Relaxed point defects in Sc6CN2 (C2/m)

Each is one defect in a periodic cell, named by the atoms that it adds and removes. Nearby atoms may have rearranged, and its site needn't be the most stable one. Unless it was free, the lattice is the bulk crystal's, which may come from another functional.

One Sc vacancy (C6N12Sc35), relaxed in r2SCAN:
53
Lattice="5.5529 -4.8844 6.3679 5.5529 4.8844 6.3679 -3.1804 0 12.7486" pbc="T T T"
C 0.015 0 0.032
N 3.661 -3.221 4.214
N 3.661 3.221 4.214
Sc 3.378 -1.584 5.717
Sc 3.378 1.584 5.717
C 5.537 -1.632 6.372
C -1.576 0 6.369
C 5.537 1.632 6.372
Sc 0.57 0 7.01
Sc 5.285 -3.255 7.925
Sc 5.234 0 7.902
Sc 5.285 3.255 7.925
N 0.272 -1.621 8.529
N 7.423 0 8.517
N 0.272 1.621 8.529
Sc 2.416 -1.635 9.094
Sc 2.416 1.635 9.094
Sc 7.1 -1.648 9.974
Sc -0.041 0 10.023
Sc 7.1 1.648 9.974
N 2.091 0 10.595
Sc 4.273 -3.255 11.214
Sc 4.281 0 11.207
Sc 4.273 3.255 11.214
Sc 1.798 -1.624 12.115
Sc 8.913 0 12.141
Sc 1.798 1.624 12.115
C 3.951 -1.628 12.742
C 3.951 1.628 12.742
Sc 6.122 -1.631 13.37
Sc 6.122 1.631 13.37
Sc -1.039 0 13.469
Sc 3.64 -3.252 14.279
Sc 3.646 0 14.269
Sc 3.64 3.252 14.279
N 5.82 0 14.895
Sc 0.753 -1.584 15.503
Sc 7.96 0 15.479
Sc 0.753 1.584 15.503
Sc 5.515 -1.631 16.377
Sc 5.515 1.631 16.377
N 7.638 -1.634 16.974
N 0.669 0 16.988
N 7.638 1.634 16.974
Sc 2.662 -3.266 17.595
Sc 2.712 0 17.596
Sc 2.662 3.266 17.595
Sc 7.351 0 18.488
Sc 4.542 -1.599 19.703
Sc 4.542 1.599 19.703
N 4.288 -3.124 21.141
N 4.288 3.124 21.141
Sc 6.373 0 21.869

One N vacancy (C6N11Sc36, net moment 0.9 μB), relaxed in r2SCAN:
53
Lattice="5.5529 -4.8844 6.3679 5.5529 4.8844 6.3679 -3.1804 0 12.7486" pbc="T T T"
C 0.001 0 0
N 1.874 -1.627 2.149
N 1.874 1.627 2.149
Sc 1.481 0 3.603
Sc 3.381 -1.704 5.806
Sc 3.381 1.704 5.806
C -1.585 0 6.366
Sc 0.595 0 6.98
Sc 5.249 -3.259 7.899
Sc 5.244 0 7.898
Sc 5.249 3.259 7.899
N 0.284 -1.627 8.511
N 7.416 0 8.51
N 0.284 1.627 8.511
Sc 2.409 -1.627 9.105
Sc 2.409 1.627 9.105
Sc 7.109 -1.638 10.01
Sc -0.036 0 10.003
Sc 7.109 1.638 10.01
N 9.234 -1.629 10.601
N 2.089 0 10.595
N 9.234 1.629 10.601
Sc 4.264 -3.251 11.211
Sc 4.266 0 11.218
Sc 4.264 3.251 11.211
Sc 1.791 -1.629 12.109
Sc 8.937 0 12.112
Sc 1.791 1.629 12.109
C 3.95 -1.627 12.747
C 3.95 1.627 12.747
Sc 6.118 -1.622 13.369
Sc -0.999 0 13.383
Sc 6.118 1.622 13.369
Sc 3.662 -3.264 14.269
Sc 3.632 0 14.288
Sc 3.662 3.264 14.269
N 5.832 0 14.887
Sc 0.827 -1.7 15.428
Sc 0.827 1.7 15.428
Sc 7.965 0 15.467
Sc 5.52 -1.631 16.374
Sc 5.52 1.631 16.374
N 7.643 -1.625 16.962
N 7.643 1.625 16.962
Sc 2.68 -3.255 17.581
Sc 2.776 0 17.616
Sc 2.68 3.255 17.581
Sc 7.349 0 18.484
C 2.365 -1.62 19.104
C 2.365 1.62 19.104
Sc 4.545 -1.625 19.749
Sc 4.545 1.625 19.749
Sc 6.364 0 21.845
